Relaxed structures: amorphous SiO2/HfO2 with an oxide layer of 50% Ag and 50% Ta

Each slab has the added oxide between SiO2 below and HfO2 above. Learned potentials melted, quenched and relaxed it. DFT then relaxed only its middle, for up to 12 steps.

A slab (Ag4Hf24O108Si24Ta4), relaxed in r2SCAN:
164
Lattice="10.5 0 0 0 10.5 0 0 0 29" pbc="T T F"
O 4.412 6.795 5.225
O 7.144 5.593 5.326
O 6.762 8.245 5.365
O 9.366 8.758 5.373
O 7.743 0.365 5.559
O 1.712 7.989 5.555
Si 6.051 6.814 5.74
O 9.973 4.476 5.808
O 1.966 5.513 5.761
Si 2.872 6.86 5.946
Si 7.913 9.271 5.954
O 7.751 3.126 6.104
Si 8.308 4.665 6.13
O 5.55 1.588 6.235
Si 0.274 8.526 6.193
Si 7.18 1.645 6.434
Si 0.908 4.649 6.667
O 0.64 10.018 6.684
O 3.124 0.401 6.786
O 1.903 3.441 7.19
Si 4.538 0.977 7.353
O 5.881 6.712 7.352
O 10.245 7.582 7.393
O 8.402 5.485 7.527
O 3.268 7.054 7.524
O 7.734 9.245 7.603
Si 1.796 0.036 7.655
O 4.245 4.676 7.728
O 7.498 1.3 8.012
O 0.429 5.288 8.1
Si 4.544 6.226 8.11
Si 3.195 3.532 8.202
Si 9.655 6.299 8.178
O 5.365 10.351 8.203
O 4.045 2.17 8.311
O 1.057 1.199 8.55
Si 6.973 10.341 8.561
O 2.264 9.379 8.701
Ag 7.992 3.248 9.171
O 2.723 4.354 9.649
O 4.803 6.455 9.623
O 9.141 6.764 9.628
Si 0.633 0.774 10.146
O 7.383 10.059 10.064
O 2.09 7.11 10.243
Si 2.193 8.745 10.212
O 9.544 1.033 10.393
O 0.918 9.732 10.651
O 5.581 3.986 10.797
O 8.724 4.432 10.766
Si 2.542 5.574 10.837
Si 5.359 5.607 10.887
Si 8.429 5.984 10.886
O 6.815 6.295 11.002
Si 8.11 0.627 11.068
O 1.48 1.819 11.052
O 7.161 1.931 11.059
O 3.474 9.131 11.142
O 3.977 5.759 11.735
O 5.098 0.586 11.966
Ta 5.526 2.466 11.996
O 1.506 5.173 11.977
Ag 10.266 3.748 12.14
O 8.99 6.604 12.278
O 3.639 2.742 12.351
Si 3.958 9.992 12.446
O 8.206 0.054 12.534
Si 2.274 1.866 12.478
O 2.665 0.368 12.907
O 7.251 8.226 13.419
O 6.934 5.486 13.541
Si 7.954 6.772 13.524
O 1.252 2.419 13.606
O 6.349 2.955 13.599
O 4.459 9.172 13.715
Ag 2.14 5.906 13.889
Si 7.913 9.665 13.86
O 9.378 9.441 14.467
Si 6.557 4.28 14.565
O 8.724 6.659 14.906
O 6.868 10.352 14.885
O 5.009 4.619 15.003
O 10.164 3.777 15.415
Ta 0.989 2.482 15.54
Hf 5.239 9.37 15.573
O 7.522 4.114 15.84
O 2.843 6.679 15.803
O 1.014 0.519 15.858
O 5.535 7.398 15.867
O 2.41 3.514 15.979
Hf 10.4 9.308 16.119
Hf 9.669 5.564 16.18
Ta 4.535 5.921 16.245
O 0.265 7.295 16.336
O 3.738 10.097 16.533
O 8.919 9.746 17.291
O 8.671 1.977 17.611
O 0.877 2.234 17.621
O 0.788 5.181 17.639
O 5.827 5.194 17.606
O 6.235 9.53 17.608
Hf 1.896 7.101 17.729
O 1.401 9.056 17.662
Hf 2.363 0.326 17.88
O 6.253 1.97 17.895
O 3.474 2.065 17.853
O 3.371 5.433 17.876
O 8.688 5.549 17.902
Hf 7.462 3.721 17.996
Ta 7.583 0.423 18.176
Hf 2.337 3.684 18.168
O 3.764 7.674 18.588
O 3.81 0.061 19.322
Hf 4.823 1.927 19.349
Hf 10.124 1.896 19.291
Ag 9.807 8.721 19.261
Hf 5.128 8.957 19.259
Hf 10.153 5.268 19.366
Hf 4.906 5.494 19.379
O 8.931 3.632 19.492
O 8.772 0.426 19.632
O 1.123 0.544 19.638
O 0.949 6.934 19.595
O 3.751 3.74 19.672
O 6.277 3.863 19.732
O 6.294 0.276 19.798
O 0.993 3.728 19.779
O 6.098 7.194 19.825
O 10.34 1.992 21.426
O 5.085 5.493 21.449
O 10.338 5.491 21.426
O 5.085 8.992 21.45
O 10.338 8.992 21.426
O 5.086 1.994 21.45
O 2.368 1.986 21.635
O 7.613 1.995 21.634
O 2.367 5.488 21.633
O 7.612 5.492 21.634
O 2.368 8.988 21.636
O 7.61 8.993 21.636
Hf 1.253 0.237 21.914
Hf 6.498 0.244 21.931
Hf 1.253 3.737 21.911
Hf 6.498 3.743 21.932
Hf 1.252 7.238 21.911
Hf 6.498 7.242 21.932
Hf 3.833 1.986 23.033
Hf 9.09 1.992 23.014
Hf 3.832 5.487 23.031
Hf 9.09 5.491 23.014
Hf 3.833 8.987 23.033
Hf 9.089 8.992 23.014
O 5.128 0.241 23.406
O 7.942 0.245 23.449
O 10.381 0.242 23.382
O 2.685 3.737 23.449
O 5.128 3.741 23.407
O 7.943 3.744 23.45
O 10.383 3.739 23.382
O 2.685 7.237 23.45
O 5.128 7.238 23.406
O 7.943 7.242 23.448
O 10.382 7.242 23.381
O 2.685 0.237 23.454

A slab (Ag4Hf24O108Si24Ta4), relaxed in r2SCAN:
164
Lattice="10.5 0 0 0 10.5 0 0 0 29" pbc="T T F"
O 4.008 6.889 5.2
O 0.987 2.714 5.338
O 1.86 5.415 5.326
O 1.375 8.033 5.384
O 0.278 0.039 5.53
O 5.607 4.732 5.57
O 6.736 7.254 5.585
O 9.162 8.438 5.738
Si 2.464 6.873 5.796
O 5.872 1.86 5.921
Si 5.41 6.345 5.894
Si 0.933 4.253 5.959
Si 0.179 8.973 6.037
O 9.908 4.815 6.065
Si 1.073 1.298 6.189
O 6.916 9.828 6.183
O 2.594 0.757 6.411
Si 6.163 3.413 6.387
O 7.766 3.491 6.406
Si 7.649 8.38 6.375
Si 6.219 0.589 6.918
Si 8.824 4.387 7.205
O 2.664 7.051 7.417
O 1.383 4.031 7.489
O 5.21 6.527 7.492
O 4.829 0.07 7.614
O 0.377 8.959 7.635
O 0.527 1.597 7.719
Si 3.307 0.58 7.866
O 5.564 3.476 7.888
O 8.032 5.595 7.885
O 7.292 1.156 8.03
O 7.77 8.082 7.986
Si 3.836 6.4 8.343
O 9.531 3.603 8.446
O 3.392 2.081 8.488
Si 0.557 3.048 8.468
O 3.46 4.846 8.466
Si 4.21 3.451 8.752
O 2.446 10.055 8.828
Si 7.896 6.814 8.963
Si 0.975 9.475 9.057
Si 7.438 0.633 9.608
O 3.999 7.14 9.735
O 0.216 0.117 9.905
O 9.233 6.874 9.861
O 1.16 3.018 9.961
O 1.062 5.619 10.028
O 6.644 6.778 10.015
O 1.045 8.201 10.033
O 8.282 9.752 10.05
O 5.984 0.4 10.291
O 4.652 3.553 10.304
O 8.509 1.549 10.483
Si 0.216 6.924 10.489
Si 5.238 7.102 10.775
Si 9.418 0.192 10.851
Si 1.226 4.296 10.946
O 5.186 8.572 11.45
Si 4.263 4.321 11.666
Si 5.505 10.171 11.68
O 2.62 4.343 11.791
O 4.904 5.829 11.769
O 0.015 4.277 12.016
O 0.116 6.896 12.113
O 4.289 0.639 12.191
O 9.749 10.327 12.372
Ag 8.166 8.054 12.741
O 4.817 3.369 12.845
O 6.644 10.085 12.825
Si 10.119 5.576 12.986
O 8.548 5.778 13.182
Si 4.324 1.837 13.328
O 0.256 1.93 13.723
O 2.93 2.046 14.047
Ta 9.93 0.377 14.323
O 5.55 1.458 14.289
O 0.513 5.289 14.284
Hf 1.45 3.406 14.45
O 8.465 9.501 14.519
Ta 6.941 0.211 14.693
Ag 7.302 6.032 14.765
O 3.102 4.622 14.926
O 8.428 1.439 14.979
Ag 2.253 6.493 15.735
O 0.44 10.187 15.737
Hf 4.853 4.458 15.783
Ag 8.665 3.627 15.979
O 0.613 3.147 16.143
O 5.725 6.192 16.094
O 6.077 9.921 16.071
O 6.202 3.08 16.257
O 2.061 7.672 17.582
O 4.389 4.281 17.679
O 1.918 1.239 17.794
O 9.799 5.034 17.85
O 7.286 8.238 17.814
Hf 0.635 10.085 17.834
O 7.179 1.243 17.884
O 9.905 1.22 17.856
O 10.13 8.118 17.939
O 4.747 8.245 17.923
O 4.731 1.26 17.972
O 1.79 4.802 17.99
Hf 0.765 2.907 18.117
O 6.922 4.702 18.101
Hf 6.093 6.643 18.129
Hf 5.999 9.95 18.131
Ta 6.05 2.834 18.2
Ta 0.737 6.435 18.37
Hf 3.288 1.116 19.342
Hf 3.335 8.154 19.322
O 2.169 9.8 19.25
Hf 8.604 1.185 19.392
Hf 3.305 4.647 19.412
Hf 8.516 4.744 19.404
Hf 8.645 8.273 19.361
O 2.246 2.913 19.619
O 7.444 2.922 19.632
O 7.45 9.962 19.619
O 4.705 6.345 19.695
O 7.515 6.548 19.651
O 10.001 9.995 19.746
O 4.8 3.042 19.818
O 9.967 3.022 19.768
O 2.106 6.475 19.788
O 4.668 9.944 19.831
O 10.015 6.481 19.892
O 3.595 1.208 21.499
O 8.846 1.211 21.487
O 3.595 4.707 21.499
O 8.849 4.713 21.484
O 3.592 8.215 21.499
O 8.846 8.222 21.485
O 0.877 1.212 21.69
O 6.124 1.209 21.693
O 0.878 4.709 21.686
O 6.124 4.712 21.685
O 0.875 8.214 21.692
O 6.121 8.212 21.686
Hf 5.01 2.96 21.979
Hf 10.263 2.96 21.97
Hf 5.009 6.461 21.979
Hf 10.265 6.461 21.968
Hf 5.007 9.961 21.982
Hf 10.261 9.964 21.972
Hf 2.347 1.209 23.085
Hf 7.601 1.21 23.075
Hf 2.346 4.707 23.083
Hf 7.6 4.712 23.069
Hf 2.345 8.211 23.085
Hf 7.598 8.212 23.071
O 8.894 2.963 23.44
O 8.896 6.464 23.437
O 8.895 9.964 23.448
O 1.199 2.961 23.506
O 3.644 2.957 23.455
O 6.454 2.965 23.5
O 1.202 6.458 23.5
O 3.644 6.459 23.455
O 6.455 6.463 23.499
O 1.2 9.962 23.506
O 3.643 9.96 23.46
O 6.453 9.959 23.504

A slab (Ag4Hf24O108Si24Ta4), relaxed in r2SCAN:
164
Lattice="10.5 0 0 0 10.5 0 0 0 29" pbc="T T F"
O 7.545 0.778 5.124
O 10.329 0.141 5.24
O 1.851 8.677 5.352
O 4.796 1.503 5.468
O 2.276 0.732 5.618
O 6.737 3.185 5.636
O 2.401 5.958 5.57
O 8.548 8.969 5.847
Si 8.825 0.057 5.852
Si 6.364 1.635 5.881
O 4.416 7.71 5.853
Si 1.202 10.078 5.945
O 6.147 5.694 6.048
Si 2.773 7.508 6.005
O 2.776 3.269 6.128
Si 3.366 1.736 6.235
Si 2.027 4.667 6.537
O 0.393 4.509 6.584
Si 6.69 4.343 6.748
O 9.346 6.672 6.788
Si 5.548 6.995 6.809
Si 8.456 7.984 7.113
O 8.212 4.478 7.291
O 6.854 7.806 7.321
O 8.913 0.657 7.384
Si 9.656 5.201 7.399
O 6.475 1.238 7.463
O 0.888 9.844 7.536
O 2.497 7.604 7.605
O 3.584 1.217 7.75
O 5.593 3.934 7.89
O 2.55 5.073 8.026
O 4.798 6.534 8.169
Si 7.773 1.135 8.447
O 9.142 8.653 8.418
Si 3.217 6.475 8.515
Si 0.05 9.358 8.838
O 10.115 5.268 8.947
Si 3.685 0.726 9.271
O 7.347 2.583 9.27
Si 5.713 2.998 9.282
O 3.834 9.628 9.603
O 7.551 0.081 9.65
O 4.996 1.576 9.701
O 10.049 0.121 9.807
O 2.286 1.21 9.955
O 3.209 6.915 10.031
O 0.954 8.631 10.009
Si 0.414 4.59 10.222
O 2.014 4.12 10.334
O 9.916 3.307 10.393
O 4.83 3.953 10.353
Si 3.914 8.296 10.595
Si 8.724 0.053 10.76
O 5.424 8.121 11.06
Si 3.406 3.866 11.22
Si 1.957 1.45 11.539
O 0.259 5.582 11.483
Si 1.38 8.941 11.59
O 8.748 1.34 11.748
O 8.567 9.237 11.657
Si 9.722 2.615 11.845
O 3.252 2.378 11.939
O 2.891 8.44 11.86
O 1.531 10.483 12.053
O 0.75 2.291 12.208
Ag 6.486 6.486 12.2
O 3.525 4.928 12.434
O 8.687 6.787 12.639
O 0.321 8.235 12.589
Si 9.205 8.343 12.845
O 9.166 3.732 12.915
Ag 5.412 8.891 13.037
Ta 9.99 5.403 13.239
O 1.191 5.229 14.055
O 8.86 8.859 14.303
Ta 3.263 5.094 14.368
O 5.019 5.675 14.758
O 0.096 2.264 15.029
O 9.538 6.059 14.991
O 4.864 9.27 14.965
O 2.921 3.598 15.299
O 2.742 6.493 15.609
O 2.917 1.081 15.823
Hf 4.88 7.433 15.988
O 6.81 7.461 15.953
Hf 8.726 7.873 16.078
Ta 1.435 2.293 16.192
Hf 0.778 5.929 16.26
Hf 4.542 0.167 16.354
O 0.433 7.859 16.384
Ag 6.358 4.54 16.617
Ag 8.803 2.377 16.66
O 6.299 0.952 16.978
O 0.912 3.973 17.187
O 0.688 1.12 17.449
O 9.115 6.346 17.432
O 4.326 8.963 17.407
O 4.853 6.188 17.571
O 9.061 9.118 17.649
O 7.823 4.029 18.241
O 1.117 6.201 18.309
Hf 0.324 8.066 18.421
O 4.435 0.934 18.455
O 4.329 3.886 18.621
Si 6.222 0.977 18.671
O 1.776 9.367 18.735
O 7.911 0.976 18.856
O 6.975 7.733 18.967
Hf 8.116 6.143 19.12
O 2.09 2.593 19.309
Hf 0.917 4.286 19.33
Ta 4.443 5.693 19.305
Hf 0.926 0.824 19.391
Hf 3.864 9.317 19.358
Hf 8.093 9.3 19.465
O 10.121 2.5 19.555
O 3.685 7.423 19.608
O 6.102 2.258 19.767
Hf 8.19 2.885 19.768
O 9.402 7.643 19.806
O 6.039 10.12 19.754
Hf 3.999 2.431 19.876
O 9.567 4.936 20.094
O 2.687 5.055 20.135
O 6.178 5.391 20.086
O 9.839 10.315 20.123
O 2.832 0.412 20.241
O 0.927 3.813 21.736
O 4.428 3.812 21.733
O 7.931 3.814 21.731
O 0.92 9.064 21.728
O 4.429 9.062 21.728
O 7.94 9.064 21.728
O 0.928 1.091 21.923
O 4.429 1.088 21.924
O 7.931 1.091 21.92
O 0.926 6.338 21.924
O 4.427 6.337 21.925
O 7.928 6.34 21.92
Hf 2.675 5.223 22.218
Hf 6.178 5.224 22.215
Hf 9.676 5.222 22.216
Hf 2.676 10.477 22.212
Hf 6.181 10.475 22.21
Hf 9.679 10.472 22.214
Hf 0.927 2.557 23.318
Hf 4.429 2.559 23.315
Hf 7.931 2.558 23.314
Hf 0.925 7.811 23.313
Hf 4.428 7.81 23.312
Hf 7.93 7.81 23.311
O 2.678 1.411 23.739
O 6.18 1.41 23.738
O 9.678 1.407 23.741
O 9.674 3.85 23.69
O 2.678 3.853 23.691
O 6.18 3.852 23.686
O 2.676 6.663 23.74
O 6.178 6.662 23.739
O 9.675 6.658 23.741
O 2.674 9.103 23.68
O 6.181 9.102 23.68
O 9.679 9.101 23.691

A slab (Ag4Hf24O108Si24Ta4), relaxed in r2SCAN:
164
Lattice="10.5 0 0 0 10.5 0 0 0 29" pbc="T T F"
O 3.939 5.173 5.226
O 6.318 6.711 5.203
O 8.316 8.392 5.381
O 9.181 1.003 5.523
O 1.421 1.264 5.457
O 1.202 4.577 5.521
O 3.978 0.631 5.657
O 8.992 4.563 5.719
O 10.44 6.802 5.729
O 5.67 9.144 5.689
O 0.269 9.429 5.657
O 6.534 1.057 5.881
Si 5.37 5.598 5.894
Si 0.126 0.5 6.04
Si 6.825 8.054 5.964
O 6.305 4.277 6.051
Si 2.709 4.539 6.113
Si 9.786 8.22 6.088
Si 10.389 5.257 6.202
Si 5.329 0.082 6.332
Si 2.78 1.459 6.326
O 3.137 3.019 6.41
Si 7.97 1.132 6.604
Si 7.769 4.099 6.709
O 8.038 2.604 7.239
O 4.993 6.322 7.295
O 2.613 5.385 7.497
O 7.034 8.044 7.593
O 0.086 0.824 7.652
O 9.595 8.329 7.703
O 8.042 10.459 7.716
O 2.591 0.856 7.827
O 10.423 5.112 7.836
O 5.168 0.045 7.955
O 7.86 4.992 8.059
Si 3.793 6.082 8.338
Si 8.206 8.943 8.281
Si 1.27 0.757 8.754
Si 9.235 4.966 8.928
O 3.316 7.524 8.967
O 4.402 4.922 9.371
O 1.604 9.736 9.352
Si 4.983 0.615 9.458
O 4.343 2.137 9.479
O 9.503 3.573 9.61
O 8.302 8.75 9.868
Si 2.874 8.85 9.864
O 0.726 1.663 10.005
O 9.054 6.141 9.971
O 4.086 9.92 10.142
Si 4.74 3.561 10.22
O 6.379 0.74 10.278
Si 10.034 2.576 10.732
O 6.29 3.321 10.711
Si 9.025 7.558 10.717
O 0.085 7.865 10.98
O 8.639 1.857 11.202
Si 6.992 1.905 11.274
O 2.581 8.196 11.341
O 3.765 3.705 11.52
O 1.689 5.691 11.626
Si 1.323 7.249 11.831
O 0.228 3.466 11.914
O 8.15 7.364 12.033
Ta 2.194 3.976 12.504
Ag 4.599 8.72 12.664
O 6.526 1.652 12.788
O 2.038 2.133 12.961
Ag 9.655 4.758 13.282
O 0.937 7.423 13.376
O 4.015 0.293 13.492
Si 8.111 7.589 13.642
O 1.036 9.996 13.723
O 6.574 8.042 13.932
O 9.19 8.757 14.001
O 2.783 4.572 14.122
Ta 2.337 0.77 14.245
Si 0.291 8.643 14.263
O 8.611 6.255 14.398
Hf 5.498 1.35 14.476
Ag 7.332 4.639 14.888
O 3.667 8.303 14.911
O 3.646 2.125 15.174
O 5.807 3.229 15.246
O 5.141 6.093 15.334
O 1.036 1.821 15.544
Ta 5.388 7.907 15.531
O 6.148 10.335 15.552
O 9.025 0.713 15.701
Hf 4.196 4.305 15.773
O 0.673 8.319 15.764
O 9.333 3.446 15.948
Si 10.003 1.934 16.076
O 2.668 10.444 16.091
Ag 0.534 4.943 16.234
O 7.061 8.077 16.636
Hf 2.425 8.168 16.711
Hf 7.724 10.177 16.901
Ta 2.881 1.595 17.117
O 2.73 3.553 17.064
O 2.241 6.183 17.084
O 4.485 8.292 17.322
O 4.749 4.981 17.641
O 4.623 1.591 17.707
O 10.036 1.97 17.717
O 7.365 1.506 17.757
O 9.157 8.928 17.751
O 7.73 5.196 17.893
Hf 8.328 3.262 18.099
Hf 8.089 7.141 18.165
O 1.74 8.704 18.468
O 1.969 1.067 18.607
O 6.564 9.894 18.717
Hf 2.843 4.995 18.757
Hf 5.831 1.306 19.239
O 1.422 3.826 19.339
Hf 5.804 5.07 19.342
O 6.536 7.105 19.335
Hf 5.038 8.599 19.271
Hf 10.49 8.909 19.299
O 6.676 3.259 19.356
Hf 0.485 2.098 19.488
O 3.996 6.743 19.714
O 9.439 7.191 19.671
O 9.809 0.167 19.826
O 9.322 3.317 19.771
O 4.157 3.821 19.804
O 4.343 10.432 19.828
O 0.181 1.741 21.435
O 5.431 1.742 21.438
O 5.432 5.247 21.437
O 0.182 5.251 21.433
O 0.183 8.748 21.434
O 5.432 8.748 21.437
O 2.904 1.751 21.631
O 8.153 1.752 21.631
O 2.904 5.251 21.632
O 8.153 5.251 21.629
O 8.155 8.749 21.63
O 2.904 8.75 21.63
Hf 4.02 0.001 21.92
Hf 9.27 0.001 21.918
Hf 4.019 3.501 21.924
Hf 9.267 3.502 21.92
Hf 4.019 7.002 21.921
Hf 9.27 7.001 21.918
Hf 1.434 1.748 23.02
Hf 6.684 1.748 23.021
Hf 1.433 5.25 23.019
Hf 6.684 5.25 23.022
Hf 1.433 8.749 23.019
Hf 6.685 8.749 23.021
O 0.14 0.001 23.391
O 2.581 0 23.444
O 5.391 0.001 23.393
O 7.832 0 23.444
O 0.141 3.502 23.389
O 2.581 3.5 23.447
O 5.391 3.5 23.395
O 7.832 3.502 23.447
O 0.14 7.002 23.391
O 2.581 7 23.445
O 5.391 7.004 23.393
O 7.833 6.998 23.445

A slab (Ag4Hf24O108Si24Ta4), relaxed in r2SCAN:
164
Lattice="10.5 0 0 0 10.5 0 0 0 29" pbc="T T F"
O 1.486 5.811 5.052
O 1.448 0.438 5.346
O 2.027 2.975 5.308
O 0.643 8.482 5.408
O 9.312 0.175 5.726
O 3.98 1.221 5.723
O 10.128 4.132 5.805
Si 1.259 4.335 5.765
O 6.756 0.891 5.889
Si 2.407 1.551 6.042
Si 1.515 7.2 5.961
O 5.111 9.277 5.969
Si 0.287 9.986 5.968
O 3.102 7.544 6.175
Si 5.26 0.381 6.294
Si 8.188 0.898 6.701
Si 4.492 8.036 6.853
O 8.543 2.497 7.027
O 7.865 5.227 6.981
O 5.612 6.841 7.048
Si 9.067 4.085 7.06
O 1.867 4.511 7.268
O 0.76 6.857 7.367
O 0.387 9.993 7.591
O 2.063 1.444 7.672
Si 6.961 6.324 7.847
O 5.217 0.581 7.894
O 8.077 10.421 8.046
Si 0.943 5.465 8.188
O 10.018 4.666 8.311
O 7.754 7.709 8.28
O 4.125 8.691 8.309
Si 0.948 0.635 8.592
Si 7.723 9.141 9.009
Si 4.861 9.972 9.003
O 10.317 1.666 9.157
O 6.756 5.453 9.197
O 6.243 9.38 9.608
O 7.922 2.843 9.675
O 1.465 5.834 9.668
O 1.582 10.343 9.81
Si 7 4.135 10.124
O 4.167 0.25 10.235
Si 9.22 2.035 10.299
O 5.498 3.581 10.267
O 8.704 8.897 10.254
O 2.829 3.488 10.576
O 3.985 5.882 10.567
Si 2.437 6.42 10.809
O 2.414 8.032 10.771
Si 4.157 4.226 10.904
Si 1.67 9.425 11.124
O 8.928 0.719 11.191
O 9.783 3.132 11.374
O 7.681 4.726 11.483
Si 9.179 9.65 11.606
Si 3.986 0.366 11.838
O 0.234 9.236 11.766
Ag 5.65 6.778 11.997
Ag 1.402 2.955 12.105
O 2.542 10.249 12.206
O 2.035 5.989 12.343
Si 8.704 3.843 12.432
O 4.019 1.821 12.521
O 4.571 4.369 12.524
O 5.13 9.95 12.49
O 8.542 9.176 12.982
O 7.833 2.669 13.091
O 9.593 4.717 13.417
Si 4.279 3.088 13.506
O 6.283 7.949 13.729
Si 5.524 9.39 13.941
Ta 2.43 5.517 14.147
O 2.871 3.621 14.211
O 5.381 2.727 14.573
O 6.67 10.389 14.602
O 3.739 6.581 14.795
Hf 8.01 8.477 14.794
Hf 7.341 1.916 14.852
O 4.337 9.124 14.992
O 1.006 6.036 15.136
O 9.129 1.139 15.239
O 9.037 6.859 15.348
Hf 9.72 4.758 15.427
O 7.943 3.844 15.588
O 0.438 3.285 15.725
O 9.655 9.239 15.905
O 5.813 5.679 16.05
Ag 4.58 0.639 16.209
Ta 4.856 7.496 16.263
O 6.589 8.207 16.339
Si 9.891 0.313 16.387
O 1.01 0.549 16.631
O 6.438 2.191 16.79
Ta 6.444 4.166 16.942
Ta 10.24 7.46 16.911
Hf 1.576 2.608 17.172
O 2.75 4.144 17.247
O 10.116 5.594 17.406
O 1.318 8.28 17.429
O 4.079 8.945 17.563
O 9.124 0.613 17.781
O 4.202 6.625 17.846
O 3.227 1.319 17.939
Ag 6.745 0.456 18.094
O 7.788 4.564 18.199
O 9.064 7.998 18.168
Hf 2.295 9.968 18.175
O 5.278 4.386 18.455
O 0.302 2.806 18.652
Hf 3.228 4.948 19.005
O 6.317 9.203 19.227
O 0.961 0.129 19.428
Hf 10.004 4.674 19.431
O 1.324 5.214 19.462
Hf 4.662 8.009 19.461
Hf 9.815 1.124 19.634
Hf 4.536 1.513 19.705
Hf 7.878 8.11 19.745
O 6.272 6.679 19.811
O 6.145 2.578 19.922
Hf 6.74 4.568 19.947
O 3.632 9.932 19.954
O 3.407 3.065 20.09
O 8.785 3.087 20.189
O 8.702 6.158 20.167
O 3.497 6.554 20.228
O 8.689 9.973 20.206
O 4.828 1.189 21.804
O 10.075 1.198 21.792
O 4.832 4.691 21.801
O 10.076 4.696 21.795
O 4.832 8.183 21.807
O 10.079 8.193 21.796
O 2.301 1.184 21.988
O 7.547 1.199 21.995
O 2.301 4.683 21.989
O 7.55 4.701 22
O 2.305 8.182 21.994
O 7.55 8.195 21.999
Hf 3.417 2.935 22.281
Hf 8.663 2.948 22.28
Hf 3.419 6.432 22.285
Hf 8.665 6.447 22.284
Hf 3.418 9.935 22.286
Hf 8.662 9.948 22.279
Hf 0.828 1.186 23.376
Hf 6.079 1.194 23.389
Hf 0.829 4.684 23.379
Hf 6.079 4.694 23.391
Hf 0.83 8.184 23.38
Hf 6.081 8.191 23.393
O 10.032 9.947 23.75
O 1.977 2.932 23.802
O 4.785 2.943 23.758
O 7.228 2.945 23.811
O 10.035 2.944 23.752
O 1.974 6.431 23.803
O 4.782 6.435 23.766
O 7.227 6.447 23.817
O 10.033 6.442 23.758
O 1.973 9.934 23.803
O 4.782 9.941 23.765
O 7.224 9.945 23.808

A slab (Ag4Hf24O108Si24Ta4), relaxed in r2SCAN:
164
Lattice="10.5 0 0 0 10.5 0 0 0 29" pbc="T T F"
O 3.78 10.468 5.076
O 1.109 0.936 5.155
O 6.567 9.819 5.335
O 9.047 0.356 5.366
O 8.426 7.992 5.493
Si 2.573 0.771 5.836
Si 8.095 9.594 5.867
Si 10.237 1.318 5.99
O 10.096 2.97 6
O 6.473 6.124 5.992
Si 5.128 10.182 6
O 3.135 2.263 6.174
O 8.878 5.301 6.239
Si 7.968 6.648 6.349
O 5.051 3.951 6.52
O 5.435 1.147 6.682
O 4.681 8.892 6.886
Si 4.541 2.48 6.971
Si 9.962 4.317 6.962
Si 5.628 5.337 7.143
O 0.673 5.413 7.242
O 2.347 10.496 7.271
O 10.433 0.871 7.545
O 8.275 9.634 7.48
O 2.32 7.533 7.66
O 4.578 6.407 7.75
O 7.896 7.128 7.918
Si 3.906 7.888 7.899
Si 0.96 6.769 8.136
O 10.276 7.886 8.123
O 6.603 4.826 8.341
Si 1.273 0.52 8.376
O 9.624 3.639 8.409
Si 8.754 8.41 8.432
O 4.354 2.448 8.577
O 1.854 1.879 9.082
O 4.144 8.49 9.374
O 1.052 9.925 9.505
Si 3.202 2.524 9.709
O 0.935 6.309 9.691
Si 6.809 5.031 9.915
Si 9.424 3.471 10.005
O 8.61 8.722 9.966
O 9.158 1.905 10.414
O 2.976 4.013 10.413
O 8.29 4.575 10.351
O 6.483 6.556 10.367
O 6.49 10.124 10.764
O 5.879 4.11 10.886
Si 3.764 8.367 10.93
O 0.101 3.848 11.04
Si 1.278 6.934 11.132
Si 1.309 9.825 11.106
O 3.521 1.892 11.227
O 2.88 7.042 11.17
Si 7.788 9.367 11.204
O 2.905 9.672 11.378
O 0.64 8.393 11.485
O 0.685 0.651 11.776
Si 9.613 1.122 11.791
Si 3.179 3.358 11.936
Si 6.258 7.151 11.86
O 4.991 8.133 11.934
O 8.844 10.243 12.032
O 7.559 8.044 12.246
O 0.777 5.988 12.317
Ag 5.493 0.332 12.47
Si 5.861 4.328 12.499
Si 0.507 4.4 12.499
O 1.865 3.572 12.854
O 4.382 3.823 12.915
O 6.081 5.905 12.873
O 9.282 2.022 13.061
O 7.017 3.577 13.297
O 9.973 4.441 13.743
Ag 9.034 6.674 13.752
O 4.737 0.304 14.454
Ta 8.423 2.968 14.484
O 2.141 8.838 14.454
O 5.058 8.068 15.193
Ta 3.742 9.31 15.258
O 7.225 1.856 15.389
O 10.107 2.562 15.501
O 0.893 6.291 15.507
Ag 7.069 7.866 15.531
O 8.465 4.519 15.693
Hf 0.754 8.258 15.937
O 0.317 10.365 15.896
Hf 5.319 1.561 16.032
Hf 10.492 4.648 16.054
O 9.103 7.679 16.055
O 3.497 0.351 16.501
O 4.624 3.341 16.465
Ag 6.427 4.757 16.625
Ta 0.456 1.411 16.865
O 1.522 3.286 16.88
O 2.752 8.224 16.879
O 5.699 0.991 17.862
O 9.44 1.685 17.881
O 10.102 5.47 17.88
O 0.173 8.452 17.878
Hf 3.172 3.835 17.986
Hf 8.879 7.282 18.059
O 4.305 5.722 18.178
O 4.817 9.035 18.275
O 1.393 0.539 18.356
Hf 3.432 0.171 18.504
O 7.296 6.04 18.458
Ta 3.492 7.513 18.569
O 3.644 2.145 18.79
O 7.779 8.725 18.8
O 1.967 6.752 19.218
O 7.171 3.32 19.347
O 1.97 4.194 19.456
O 2.577 9.112 19.538
Hf 8.774 2.041 19.698
Hf 5.629 2.087 19.653
Hf 0.491 5.36 19.728
Hf 5.871 5.495 19.677
Hf 0.561 9.239 19.672
Hf 6.243 9.426 19.719
O 7.21 0.705 19.99
O 4.927 7.306 20.127
O 9.944 7.35 20.084
O 4.646 0.284 20.245
O 9.893 0.291 20.223
O 9.752 3.775 20.232
O 4.744 3.911 20.17
O 0.674 2.079 21.843
O 5.927 2.08 21.849
O 0.677 5.575 21.841
O 5.926 5.581 21.849
O 0.676 9.076 21.843
O 5.93 9.076 21.847
O 3.402 2.082 22.045
O 8.647 2.08 22.037
O 3.4 5.583 22.043
O 8.65 5.583 22.036
O 3.399 9.084 22.045
O 8.651 9.08 22.037
Hf 4.515 0.332 22.336
Hf 9.765 0.332 22.325
Hf 4.516 3.834 22.334
Hf 9.764 3.831 22.323
Hf 4.514 7.334 22.335
Hf 9.766 7.331 22.324
Hf 1.928 2.081 23.429
Hf 7.181 2.079 23.431
Hf 1.928 5.579 23.429
Hf 7.183 5.581 23.43
Hf 1.926 9.08 23.431
Hf 7.184 9.078 23.431
O 0.635 0.331 23.798
O 5.889 0.33 23.806
O 0.634 3.832 23.797
O 5.888 3.834 23.806
O 8.329 3.831 23.849
O 0.634 7.331 23.798
O 5.888 7.336 23.805
O 3.075 0.332 23.86
O 8.331 0.33 23.852
O 3.076 3.831 23.857
O 3.074 7.331 23.858
O 8.331 7.329 23.854
